Relaxed structures from a DFT study of interstitial Si at the Si core of the basal 30° Shockley partial in SiC (P63mc)

They can include metastable forms and reference structures, such as a clean host or a free molecule. Learned potentials proposed many of the starting structures, and made any amorphous part.

The defect in the dipole's cell (C448Si449, charge +2), relaxed in r2SCAN:
897
Lattice="19.1785 -20.1684 -0.681 18.2296 20.1684 0.7312 0 0 12.3107" pbc="T T T"
Si 11.866 0.264 0.044
Si 20.817 -2.197 0.128
C 15.392 -0.331 0.081
Si 27.603 0.652 0.061
C 17.265 -17.96 0.194
Si 20.834 -17.333 0.2
C 20.902 -5.352 0.245
Si 19.105 -4.73 0.229
C 19.057 -2.833 0.154
C 24.466 -2.826 0.203
Si 15.489 -2.219 0.189
C 15.548 -15.438 0.282
C 20.885 -15.443 0.253
Si 19.113 -14.81 0.262
C 19.139 -12.914 0.292
C 24.5 -12.929 0.321
Si 15.585 -12.288 0.322
Si 20.925 -12.292 0.296
C 15.592 -10.405 0.323
C 20.933 -10.398 0.308
Si 17.369 -9.773 0.303
Si 22.714 -9.767 0.332
C 17.363 -7.88 0.286
C 22.71 -7.86 0.328
Si 15.583 -7.261 0.298
Si 20.919 -7.247 0.29
C 15.564 -5.376 0.27
Si 13.782 -4.755 0.31
Si 24.478 -4.739 0.298
C 13.742 -2.863 0.273
Si 10.25 -2.317 0.336
C 13.803 -12.907 0.356
C 10.258 -10.387 0.419
C 26.289 -10.41 0.398
Si 12.038 -9.771 0.371
C 12.035 -7.891 0.353
Si 10.254 -7.282 0.413
Si 26.289 -7.249 0.425
C 10.251 -5.412 0.419
C 26.291 -5.339 0.412
Si 28.075 -9.789 0.467
C 28.076 -7.876 0.5
Si 8.481 -4.782 0.494
C 8.487 -2.905 0.536
Si 26.254 -2.368 0.462
C 31.707 -5.379 0.626
Si 29.942 -4.765 0.602
Si 8.666 0.247 0.593
C 3.222 -2.844 0.671
Si 5.001 -2.22 0.653
C 30.073 -2.857 0.756
Si 31.836 -2.214 0.754
C 5.072 -0.327 0.752
C 31.87 -0.311 0.839
Si 3.325 0.312 0.782
Si 35.424 0.32 0.844
C 3.423 2.202 0.878
Si 7.049 2.785 0.942
Si 30.152 0.334 0.955
C 8.846 2.113 0.991
C 30.186 2.223 1.013
Si 33.74 2.845 0.96
C 7.088 4.683 1.001
Si 5.302 5.334 0.97
Si 7.111 7.851 1.049
Si 28.484 3 1.138
C 28.488 4.837 1.148
Si 10.696 5.291 1.125
Si 32.017 5.374 1.06
C 10.69 7.206 1.131
Si 26.705 5.435 1.219
C 26.707 7.304 1.216
Si 12.474 7.842 1.212
Si 28.488 7.913 1.16
C 12.471 9.742 1.227
Si 24.926 10.407 1.219
C 24.93 12.284 1.219
C 25.013 2.221 1.262
Si 23.218 2.864 1.338
C 12.496 4.68 1.259
C 17.863 4.726 1.349
C 23.186 4.749 1.3
Si 16.073 5.348 1.324
Si 21.4 5.375 1.327
C 16.052 7.243 1.284
C 21.385 7.265 1.3
Si 17.827 7.875 1.301
Si 23.151 7.905 1.273
C 17.82 9.763 1.293
C 23.15 9.78 1.259
Si 14.257 10.376 1.269
Si 19.598 10.4 1.29
C 14.268 12.277 1.293
C 19.608 12.292 1.3
Si 12.494 12.893 1.266
Si 17.835 12.912 1.313
Si 23.161 12.913 1.267
C 17.861 14.802 1.348
C 23.177 14.794 1.301
Si 21.415 15.432 1.34
Si 25.079 0.323 1.397
C 14.338 2.188 1.416
C 19.701 2.217 1.407
Si 12.52 2.783 1.351
Si 17.909 2.839 1.414
Si 16.095 15.431 1.353
C 16.142 17.329 1.417
Si 17.933 17.962 1.427
C 23.357 -0.312 1.481
Si 19.796 0.324 1.515
C 18.001 19.857 1.501
C 18.055 -0.321 1.563
Si 14.446 0.297 1.594
C 19.928 -17.96 1.725
Si 18.167 -17.329 1.742
C 16.395 -2.847 1.728
C 21.736 -2.827 1.691
Si 18.147 -2.21 1.679
Si 23.498 -2.197 1.697
C 12.66 -0.352 1.691
C 18.212 -15.441 1.795
Si 16.446 -14.806 1.822
Si 21.791 -14.817 1.802
C 21.817 -12.918 1.833
Si 18.252 -12.291 1.835
C 18.26 -10.403 1.841
Si 20.039 -9.77 1.843
C 14.696 -7.881 1.846
C 20.033 -7.872 1.83
Si 18.248 -7.254 1.818
C 18.228 -5.365 1.78
C 23.585 -5.345 1.837
Si 16.441 -4.74 1.791
Si 21.781 -4.726 1.782
Si 12.827 -2.234 1.805
C 16.469 -12.915 1.852
Si 12.925 -12.271 1.906
Si 23.605 -12.3 1.858
C 12.929 -10.397 1.901
C 23.608 -10.401 1.879
Si 14.704 -9.77 1.865
Si 25.393 -9.777 1.931
C 25.388 -7.866 1.948
Si 12.915 -7.264 1.88
Si 23.598 -7.246 1.878
C 12.896 -5.379 1.864
Si 11.115 -4.756 1.941
C 11.067 -2.832 1.949
Si 9.365 -9.768 1.967
C 9.364 -7.895 1.957
Si 7.591 -7.271 2.018
C 7.6 -5.398 2.043
Si 27.212 -4.721 1.973
C 27.241 -2.776 1.992
Si 28.977 -7.26 2.06
C 28.994 -5.348 2.093
Si 5.841 -4.747 2.106
Si 7.666 -2.258 2.118
Si 32.61 -4.74 2.19
C 5.877 -2.855 2.166
Si 2.353 -2.208 2.222
Si 29.088 -2.193 2.228
C 7.825 -0.367 2.196
C 32.681 -2.837 2.28
Si 34.465 -2.208 2.295
C 2.418 -0.314 2.298
Si 0.668 0.319 2.322
Si 6.025 0.287 2.28
C 34.52 -0.309 2.373
Si 32.77 0.331 2.416
Si 27.627 0.551 2.391
C 6.123 2.174 2.448
Si 4.343 2.818 2.434
C 29.258 -0.31 2.46
C 32.84 2.216 2.495
C 4.392 4.712 2.493
Si 9.778 2.724 2.621
Si 31.095 2.861 2.566
C 9.79 4.643 2.629
C 31.12 4.745 2.603
Si 7.999 5.304 2.565
C 8.008 7.217 2.593
C 27.618 2.371 2.692
Si 29.372 5.432 2.681
C 29.377 7.301 2.691
Si 9.794 7.838 2.662
C 9.791 9.744 2.694
C 25.815 9.784 2.749
Si 25.846 2.924 2.789
C 25.824 4.791 2.768
Si 13.393 5.324 2.8
Si 24.049 5.406 2.824
C 13.376 7.225 2.765
C 18.721 7.255 2.845
C 24.043 7.286 2.807
Si 15.155 7.86 2.813
Si 20.491 7.888 2.838
Si 25.815 7.915 2.762
C 15.148 9.753 2.813
C 20.487 9.772 2.825
Si 11.576 10.375 2.758
Si 16.93 10.39 2.831
Si 22.262 10.408 2.803
C 11.58 12.284 2.789
C 16.94 12.286 2.848
C 22.27 12.293 2.808
Si 15.165 12.904 2.842
Si 20.5 12.916 2.84
C 26.045 -0.27 2.95
C 11.605 2.134 2.894
C 22.355 2.229 2.895
Si 15.233 2.823 2.943
Si 20.567 2.852 2.929
C 15.189 4.711 2.863
C 20.525 4.738 2.877
Si 18.74 5.363 2.88
C 15.196 14.798 2.88
C 20.522 14.802 2.874
Si 18.757 15.434 2.896
Si 22.438 0.339 3.011
C 17.033 2.206 2.962
C 18.8 17.329 2.956
C 15.399 -0.335 3.123
C 20.698 -0.311 3.067
Si 17.14 0.311 3.075
C 19.05 -2.834 3.233
Si 20.807 -2.199 3.205
C 17.266 -17.958 3.273
Si 20.836 -17.334 3.276
C 20.885 -15.443 3.33
Si 19.113 -14.81 3.339
C 15.565 -5.376 3.344
C 20.897 -5.355 3.326
Si 19.102 -4.731 3.308
C 13.742 -2.868 3.329
C 24.451 -2.795 3.275
Si 15.488 -2.223 3.253
Si 11.789 0.253 3.292
C 15.549 -15.437 3.36
C 13.804 -12.906 3.434
C 19.139 -12.915 3.37
C 24.498 -12.926 3.399
Si 15.585 -12.288 3.398
Si 20.924 -12.292 3.373
C 15.593 -10.405 3.398
C 20.931 -10.4 3.386
Si 12.039 -9.77 3.447
Si 17.37 -9.773 3.38
Si 22.713 -9.77 3.412
C 12.035 -7.891 3.43
C 17.364 -7.88 3.362
C 22.705 -7.866 3.41
Si 15.583 -7.261 3.375
Si 20.917 -7.249 3.37
Si 13.783 -4.758 3.382
Si 24.48 -4.707 3.376
Si 26.233 -2.134 3.37
C 10.257 -10.384 3.497
C 26.289 -10.412 3.478
Si 28.073 -9.785 3.545
Si 10.255 -7.283 3.482
Si 26.286 -7.239 3.499
C 10.25 -5.414 3.489
C 26.284 -5.324 3.481
C 28.07 -7.87 3.578
Si 8.478 -4.788 3.583
C 8.475 -2.916 3.646
Si 10.229 -2.316 3.597
C 31.685 -5.36 3.7
Si 29.912 -4.721 3.667
C 3.223 -2.843 3.743
Si 5.002 -2.22 3.723
C 29.959 -2.817 3.756
Si 31.774 -2.197 3.81
C 5.081 -0.326 3.795
Si 3.329 0.312 3.839
Si 8.592 0.262 3.842
C 31.859 -0.298 3.941
Si 35.426 0.322 3.925
Si 30.113 0.355 4.015
C 3.425 2.202 3.953
Si 7.035 2.8 4.027
Si 33.741 2.847 4.041
Si 5.298 5.339 4.048
C 8.81 2.137 4.088
C 30.199 2.239 4.102
C 7.08 4.693 4.081
Si 32.019 5.375 4.14
Si 7.111 7.851 4.128
C 10.216 -0.507 4.159
Si 28.477 2.948 4.214
C 28.484 4.813 4.225
Si 10.698 5.291 4.2
C 10.691 7.206 4.208
Si 28.487 7.918 4.237
C 24.988 2.273 4.343
C 12.501 4.685 4.33
Si 26.71 5.434 4.29
C 26.709 7.305 4.29
Si 12.474 7.844 4.29
Si 23.15 7.907 4.348
C 12.469 9.746 4.305
C 23.15 9.782 4.335
Si 14.253 10.381 4.346
Si 24.926 10.408 4.296
C 24.931 12.286 4.295
Si 12.482 12.908 4.343
Si 23.161 12.913 4.342
Si 25.083 0.388 4.445
Si 12.534 2.793 4.423
Si 23.209 2.881 4.413
C 17.86 4.726 4.426
C 23.177 4.762 4.376
Si 16.071 5.347 4.401
Si 21.396 5.382 4.404
C 16.051 7.243 4.362
C 21.382 7.27 4.377
Si 17.826 7.876 4.379
C 17.82 9.764 4.37
Si 19.598 10.401 4.367
C 14.26 12.284 4.37
C 19.608 12.293 4.378
Si 17.835 12.912 4.391
C 17.862 14.802 4.427
C 23.178 14.795 4.374
Si 16.097 15.432 4.434
Si 21.415 15.433 4.416
C 14.355 2.189 4.488
C 19.695 2.218 4.482
Si 17.905 2.838 4.49
C 16.151 17.329 4.502
Si 17.937 17.962 4.509
C 18.032 -0.32 4.639
C 23.347 -0.283 4.552
Si 19.778 0.324 4.588
C 18.002 19.858 4.582
C 12.845 -0.368 4.747
Si 14.532 0.296 4.656
C 19.931 -17.961 4.803
Si 18.168 -17.33 4.821
C 16.38 -2.843 4.806
C 21.726 -2.818 4.765
Si 18.134 -2.209 4.756
Si 23.485 -2.169 4.753
C 18.212 -15.441 4.873
Si 16.446 -14.806 4.901
Si 21.788 -14.813 4.88
C 16.468 -12.914 4.931
C 21.815 -12.915 4.911
Si 18.251 -12.291 4.914
Si 23.605 -12.299 4.937
C 18.259 -10.402 4.92
Si 14.709 -9.776 4.943
Si 20.038 -9.77 4.922
C 14.707 -7.894 4.923
C 20.03 -7.872 4.909
Si 18.245 -7.254 4.897
C 12.93 -5.418 4.942
C 18.223 -5.364 4.858
C 23.582 -5.336 4.91
Si 16.434 -4.738 4.869
Si 21.78 -4.719 4.857
C 27.206 -2.736 4.937
Si 12.873 -2.261 4.879
Si 12.925 -12.27 4.983
C 12.93 -10.396 4.979
C 23.609 -10.399 4.958
Si 9.367 -9.763 5.046
Si 25.393 -9.771 5.008
C 9.367 -7.887 5.036
C 25.387 -7.856 5.024
Si 12.932 -7.284 4.958
Si 23.597 -7.238 4.953
Si 11.155 -4.836 5.016
Si 27.193 -4.674 5.022
C 11.168 -3.008 5.019
Si 7.59 -7.273 5.097
Si 28.97 -7.24 5.135
C 7.592 -5.403 5.124
C 28.977 -5.329 5.162
Si 5.832 -4.753 5.184
C 5.845 -2.868 5.245
Si 7.603 -2.25 5.2
Si 32.595 -4.732 5.261
C 32.646 -2.833 5.336
Si 2.361 -2.208 5.301
Si 29.031 -2.156 5.266
C 7.614 -0.357 5.297
Si 34.447 -2.205 5.363
C 2.437 -0.313 5.375
Si 0.677 0.318 5.4
Si 5.928 0.303 5.372
C 29.155 -0.264 5.509
C 34.524 -0.309 5.45
Si 32.776 0.33 5.482
C 6.099 2.188 5.529
Si 4.332 2.83 5.515
C 32.843 2.218 5.574
Si 31.097 2.867 5.636
C 4.386 4.72 5.571
Si 8.002 5.305 5.642
Si 9.798 2.737 5.688
C 9.795 4.65 5.706
C 31.122 4.751 5.683
Si 29.372 5.434 5.746
C 8.008 7.218 5.672
Si 9.794 7.84 5.74
C 27.58 2.393 5.75
Si 25.824 2.974 5.844
C 25.819 4.827 5.842
C 13.374 7.225 5.844
C 29.376 7.304 5.764
Si 25.815 7.918 5.837
C 9.79 9.748 5.772
C 25.817 9.787 5.826
Si 11.573 10.382 5.835
C 10.243 -0.516 5.898
C 15.187 4.711 5.944
Si 13.39 5.322 5.881
Si 24.042 5.422 5.898
C 18.719 7.258 5.922
C 24.039 7.298 5.884
Si 15.153 7.861 5.89
Si 20.489 7.893 5.914
C 15.146 9.755 5.89
C 20.487 9.775 5.902
Si 16.928 10.392 5.908
Si 22.263 10.409 5.88
C 11.573 12.294 5.866
C 16.937 12.289 5.925
C 22.272 12.296 5.886
Si 15.16 12.908 5.919
Si 20.5 12.917 5.917
C 25.931 -0.256 5.981
C 11.636 2.152 5.954
C 17.032 2.206 6.045
C 22.339 2.244 5.969
Si 15.23 2.822 6.024
Si 20.558 2.859 6.004
C 20.519 4.744 5.954
Si 18.736 5.366 5.956
C 15.187 14.803 5.955
C 20.524 14.803 5.952
Si 18.759 15.436 5.974
C 18.806 17.33 6.036
C 20.679 -0.308 6.137
Si 22.408 0.353 6.066
Si 27.579 0.575 6.082
C 15.392 -0.331 6.236
Si 11.867 0.264 6.199
Si 17.137 0.313 6.174
C 19.042 -2.834 6.307
C 24.422 -2.787 6.334
Si 15.489 -2.219 6.345
Si 20.794 -2.195 6.274
Si 26.189 -2.116 6.326
C 17.265 -17.959 6.351
Si 20.834 -17.333 6.356
C 15.548 -15.438 6.44
C 20.885 -15.443 6.409
Si 19.113 -14.809 6.418
C 19.139 -12.914 6.448
C 17.363 -7.879 6.442
Si 20.917 -7.246 6.447
C 15.564 -5.376 6.426
C 20.898 -5.351 6.403
Si 19.101 -4.73 6.385
Si 24.471 -4.696 6.447
C 13.742 -2.863 6.429
C 13.803 -12.906 6.514
C 24.501 -12.928 6.477
Si 15.584 -12.288 6.478
Si 20.925 -12.291 6.451
C 15.592 -10.405 6.479
C 20.932 -10.397 6.464
Si 12.039 -9.77 6.526
Si 17.369 -9.773 6.459
Si 22.714 -9.765 6.49
C 12.035 -7.891 6.509
C 22.708 -7.859 6.488
Si 15.583 -7.26 6.454
C 26.279 -5.298 6.549
Si 13.782 -4.755 6.465
Si 10.25 -2.318 6.491
C 10.258 -10.385 6.575
C 26.289 -10.406 6.555
Si 28.072 -9.778 6.621
Si 10.255 -7.281 6.569
Si 26.286 -7.219 6.572
C 10.251 -5.412 6.574
Si 8.481 -4.782 6.65
C 28.067 -7.86 6.653
Si 29.902 -4.708 6.728
C 8.488 -2.905 6.691
Si 8.666 0.247 6.748
C 31.677 -5.355 6.774
C 3.223 -2.844 6.827
C 29.939 -2.805 6.805
Si 5.001 -2.22 6.809
Si 31.759 -2.198 6.872
C 5.072 -0.327 6.907
Si 3.325 0.313 6.937
C 31.867 -0.3 7.003
Si 35.423 0.32 7.001
C 3.423 2.202 7.034
Si 30.132 0.347 7.057
C 8.846 2.113 7.146
Si 7.049 2.785 7.097
Si 33.739 2.845 7.118
Si 5.302 5.335 7.125
C 30.189 2.241 7.172
C 7.088 4.683 7.157
Si 32.016 5.375 7.219
Si 7.112 7.854 7.206
Si 28.476 2.996 7.269
C 28.486 4.842 7.297
Si 10.697 5.292 7.281
C 10.691 7.207 7.287
Si 28.487 7.916 7.315
Si 24.972 0.478 7.438
C 24.959 2.34 7.39
C 12.496 4.681 7.414
Si 26.706 5.444 7.367
C 16.052 7.244 7.439
C 26.707 7.311 7.37
Si 12.473 7.846 7.367
Si 23.148 7.91 7.427
C 12.467 9.749 7.381
C 17.82 9.766 7.448
C 23.149 9.784 7.414
Si 14.252 10.384 7.423
Si 19.598 10.402 7.445
Si 24.927 10.407 7.375
C 14.257 12.287 7.447
C 24.931 12.285 7.374
Si 12.478 12.914 7.419
Si 23.161 12.913 7.423
Si 12.521 2.783 7.507
Si 23.188 2.913 7.481
C 17.861 4.728 7.504
C 23.164 4.784 7.453
Si 16.072 5.349 7.479
Si 21.387 5.393 7.481
C 21.377 7.277 7.455
Si 17.825 7.878 7.456
C 19.607 12.294 7.455
Si 17.833 12.914 7.468
C 17.859 14.804 7.503
C 23.177 14.794 7.457
Si 16.091 15.434 7.508
Si 21.415 15.433 7.496
C 23.293 -0.269 7.618
C 14.339 2.188 7.572
C 19.699 2.221 7.563
Si 17.908 2.841 7.569
C 16.139 17.331 7.572
Si 17.931 17.962 7.583
C 18.052 -0.321 7.719
Si 19.789 0.328 7.669
C 18.001 19.858 7.658
C 21.71 -2.816 7.838
Si 18.144 -2.209 7.837
Si 23.449 -2.153 7.799
C 12.662 -0.352 7.847
Si 14.448 0.297 7.75
C 19.928 -17.96 7.881
Si 18.167 -17.329 7.898
C 18.227 -5.364 7.937
Si 16.44 -4.739 7.947
Si 21.779 -4.716 7.935
C 16.393 -2.846 7.885
C 27.195 -2.704 7.947
C 18.212 -15.441 7.951
Si 16.446 -14.806 7.978
Si 21.792 -14.816 7.957
C 16.469 -12.915 8.008
C 21.818 -12.916 7.988
Si 18.252 -12.29 7.991
Si 23.606 -12.296 8.013
C 18.26 -10.402 7.997
C 23.611 -10.395 8.035
Si 14.703 -9.77 8.02
Si 20.038 -9.768 7.999
C 14.696 -7.881 8.001
C 20.032 -7.87 7.987
Si 12.915 -7.264 8.036
Si 18.247 -7.253 7.975
Si 23.599 -7.229 8.032
C 12.896 -5.379 8.02
C 23.588 -5.323 7.992
Si 12.828 -2.234 7.961
Si 12.924 -12.271 8.062
C 12.928 -10.397 8.057
Si 9.365 -9.767 8.123
Si 25.395 -9.764 8.085
C 9.364 -7.895 8.113
C 25.392 -7.843 8.101
Si 11.115 -4.756 8.097
Si 27.184 -4.648 8.095
C 11.068 -2.832 8.105
Si 7.591 -7.271 8.174
Si 28.967 -7.234 8.208
C 7.6 -5.398 8.199
C 28.972 -5.315 8.233
Si 5.842 -4.747 8.261
Si 32.594 -4.735 8.333
C 5.878 -2.855 8.321
Si 7.666 -2.258 8.273
Si 29.037 -2.164 8.334
C 32.639 -2.833 8.405
Si 2.353 -2.208 8.377
Si 34.443 -2.206 8.436
C 7.825 -0.367 8.352
Si 6.025 0.287 8.435
Si 27.593 0.601 8.426
C 2.418 -0.314 8.454
C 34.515 -0.31 8.53
Si 0.668 0.319 8.478
C 29.226 -0.293 8.601
Si 32.761 0.327 8.561
C 6.123 2.174 8.604
Si 4.343 2.819 8.59
C 4.392 4.712 8.648
C 32.836 2.213 8.652
Si 31.088 2.857 8.713
Si 8 5.305 8.72
C 8.008 7.218 8.749
C 27.601 2.397 8.826
Si 9.778 2.724 8.776
C 9.79 4.643 8.784
C 31.117 4.743 8.764
Si 29.368 5.429 8.831
C 29.375 7.3 8.847
Si 9.793 7.842 8.816
C 9.789 9.751 8.847
C 25.893 -0.054 8.93
Si 25.83 2.958 8.92
C 25.818 4.816 8.923
C 13.376 7.226 8.919
Si 25.815 7.917 8.918
C 25.816 9.785 8.905
Si 11.572 10.383 8.912
C 11.572 12.297 8.943
C 11.605 2.134 9.05
C 15.189 4.712 9.019
C 20.52 4.745 9.033
Si 13.393 5.325 8.955
Si 18.736 5.366 9.036
Si 24.042 5.421 8.976
C 18.718 7.258 9.001
C 24.039 7.296 8.962
Si 15.154 7.862 8.967
Si 20.488 7.894 8.994
C 15.147 9.755 8.966
C 20.486 9.776 8.981
Si 16.929 10.392 8.985
Si 22.262 10.409 8.959
C 16.937 12.289 9.002
C 22.27 12.294 8.964
Si 15.161 12.908 8.995
Si 20.499 12.917 8.995
C 15.186 14.803 9.03
C 20.521 14.803 9.029
Si 26.043 -1.891 9.101
C 17.034 2.207 9.12
C 22.349 2.25 9.052
Si 15.234 2.823 9.099
Si 20.561 2.861 9.086
Si 18.756 15.435 9.051
C 18.799 17.329 9.11
C 20.689 -0.304 9.23
Si 17.142 0.312 9.234
Si 22.417 0.359 9.157
C 15.401 -0.335 9.281
C 17.265 -17.96 9.428
Si 20.836 -17.333 9.431
C 19.053 -2.831 9.393
C 24.419 -2.755 9.384
Si 15.489 -2.222 9.411
Si 20.809 -2.191 9.364
Si 11.789 0.253 9.448
C 15.548 -15.438 9.516
C 20.886 -15.443 9.486
Si 19.113 -14.81 9.494
C 19.14 -12.914 9.525
Si 20.925 -12.291 9.528
C 20.933 -10.398 9.541
Si 17.369 -9.773 9.536
C 17.363 -7.88 9.518
Si 15.583 -7.261 9.531
Si 20.918 -7.244 9.525
C 15.565 -5.376 9.501
C 20.9 -5.348 9.483
Si 13.783 -4.757 9.538
Si 19.103 -4.728 9.465
Si 24.495 -4.678 9.522
C 13.743 -2.867 9.486
C 13.803 -12.907 9.591
C 24.499 -12.925 9.554
Si 15.585 -12.288 9.554
C 15.592 -10.405 9.554
C 26.29 -10.407 9.631
Si 12.038 -9.771 9.602
Si 22.714 -9.766 9.566
C 12.035 -7.891 9.586
C 22.708 -7.859 9.563
Si 10.254 -7.283 9.637
C 10.25 -5.414 9.645
C 26.3 -5.275 9.638
C 10.257 -10.386 9.653
Si 28.073 -9.78 9.697
C 28.073 -7.861 9.731
Si 26.292 -7.215 9.651
Si 8.478 -4.788 9.739
Si 29.912 -4.744 9.802
C 8.475 -2.916 9.802
Si 10.229 -2.316 9.752
C 31.688 -5.366 9.851
C 3.223 -2.844 9.898
C 29.951 -2.838 9.892
Si 5.002 -2.22 9.878
Si 31.776 -2.203 9.95
C 5.081 -0.326 9.95
Si 3.329 0.312 9.994
Si 8.592 0.262 9.997
C 31.844 -0.307 10.095
Si 30.093 0.334 10.131
Si 35.424 0.32 10.077
C 3.425 2.202 10.108
C 8.81 2.137 10.243
Si 7.035 2.801 10.182
Si 33.739 2.845 10.193
C 7.08 4.694 10.236
Si 5.299 5.34 10.203
C 10.216 -0.507 10.314
C 30.186 2.217 10.26
Si 28.472 2.945 10.347
Si 32.017 5.373 10.295
Si 7.111 7.854 10.282
C 28.481 4.808 10.38
Si 10.698 5.292 10.355
Si 26.707 5.431 10.448
C 10.691 7.207 10.362
C 26.708 7.303 10.45
Si 12.474 7.843 10.443
Si 28.486 7.916 10.394
Si 25.037 0.454 10.531
C 24.984 2.311 10.5
C 12.501 4.685 10.485
C 23.173 4.772 10.533
C 16.052 7.243 10.517
C 21.38 7.273 10.532
Si 17.826 7.876 10.534
Si 23.149 7.908 10.505
C 12.469 9.745 10.456
C 17.82 9.765 10.525
C 23.15 9.783 10.492
Si 14.254 10.38 10.5
Si 19.598 10.401 10.523
Si 24.926 10.408 10.452
C 14.263 12.282 10.524
C 19.608 12.293 10.533
C 24.931 12.286 10.451
Si 12.485 12.903 10.497
Si 17.834 12.912 10.546
Si 23.161 12.913 10.498
C 23.177 14.795 10.529
C 14.355 2.19 10.644
C 19.7 2.22 10.643
Si 12.534 2.793 10.578
Si 17.907 2.838 10.649
Si 23.2 2.898 10.57
C 17.861 4.726 10.583
Si 16.071 5.347 10.557
Si 21.393 5.387 10.559
C 17.859 14.803 10.58
Si 16.092 15.432 10.584
Si 21.415 15.433 10.571
C 16.139 17.329 10.646
C 23.352 -0.272 10.713
Si 17.931 17.962 10.659
C 18.001 19.857 10.736
C 18.038 -0.319 10.801
Si 14.533 0.297 10.812
Si 19.785 0.327 10.753
C 21.754 -2.811 10.926
Si 18.14 -2.207 10.916
Si 23.518 -2.157 10.911
Si 27.237 -1.269 10.883
C 12.845 -0.368 10.903
C 19.931 -17.961 10.957
Si 18.168 -17.33 10.975
C 18.213 -15.441 11.028
Si 21.789 -14.813 11.035
C 18.224 -5.363 11.014
Si 16.436 -4.738 11.025
Si 21.788 -4.714 11.013
C 16.384 -2.842 10.963
Si 12.873 -2.261 11.034
Si 16.446 -14.806 11.055
C 16.469 -12.914 11.085
C 21.816 -12.914 11.066
Si 12.924 -12.271 11.139
Si 18.252 -12.29 11.068
Si 23.606 -12.298 11.091
C 12.929 -10.397 11.135
C 18.259 -10.402 11.075
C 23.611 -10.397 11.112
Si 14.708 -9.776 11.098
Si 20.038 -9.769 11.076
C 14.707 -7.894 11.079
C 20.031 -7.871 11.063
Si 12.931 -7.284 11.114
Si 18.246 -7.253 11.052
Si 23.601 -7.236 11.103
C 12.929 -5.418 11.097
C 23.593 -5.326 11.056
Si 9.366 -9.764 11.201
Si 25.395 -9.769 11.16
C 9.367 -7.888 11.191
C 25.393 -7.85 11.175
Si 11.155 -4.836 11.171
Si 27.245 -4.738 11.216
C 11.168 -3.008 11.174
Si 7.59 -7.273 11.253
Si 28.99 -7.268 11.292
C 7.592 -5.403 11.279
C 29.021 -5.373 11.323
Si 5.831 -4.753 11.339
Si 32.602 -4.743 11.413
C 5.845 -2.868 11.401
Si 7.603 -2.25 11.355
C 27.479 -2.933 11.533
C 32.651 -2.84 11.487
Si 29.25 -2.353 11.548
Si 2.36 -2.209 11.454
Si 34.452 -2.208 11.513
C 7.614 -0.357 11.452
C 2.437 -0.313 11.53
Si 5.928 0.303 11.527
C 29.066 -0.371 11.61
C 34.522 -0.312 11.603
Si 0.677 0.317 11.554
Si 32.775 0.328 11.627
C 6.099 2.188 11.684
C 32.84 2.213 11.727
Si 4.332 2.83 11.67
C 4.386 4.72 11.726
Si 9.797 2.737 11.843
Si 31.094 2.857 11.783
C 31.119 4.742 11.838
Si 8.001 5.305 11.797
C 8.008 7.218 11.826
C 27.595 2.4 11.91
C 9.795 4.65 11.861
Si 29.371 5.429 11.901
C 29.376 7.298 11.92
Si 9.794 7.839 11.893
C 9.791 9.747 11.925
Si 25.828 2.953 12.017
C 25.819 4.808 12.009
Si 13.39 5.321 12.036
C 13.374 7.224 11.998
C 24.041 7.291 12.041
Si 15.154 7.859 12.045
Si 25.816 7.915 11.995
C 15.148 9.752 12.044
C 25.816 9.785 11.983
Si 11.579 10.372 11.99
Si 22.263 10.409 12.037
C 11.589 12.276 12.023
C 22.271 12.295 12.041
C 10.243 -0.516 12.053
C 26.031 -0.337 12.052
C 11.636 2.152 12.109
C 22.356 2.236 12.132
C 15.187 4.711 12.1
C 20.526 4.74 12.111
Si 18.74 5.364 12.114
Si 24.044 5.414 12.057
C 18.721 7.256 12.078
Si 20.491 7.889 12.072
C 20.487 9.773 12.059
Si 16.929 10.39 12.063
C 16.939 12.287 12.08
Si 15.164 12.904 12.073
Si 20.5 12.917 12.073
C 15.191 14.798 12.109
C 20.523 14.803 12.107
Si 18.758 15.435 12.128
Si 22.441 0.347 12.24
C 17.032 2.206 12.201
Si 15.23 2.822 12.179
Si 20.567 2.855 12.166
C 18.803 17.33 12.187
C 20.705 -0.309 12.304
Si 17.138 0.313 12.331
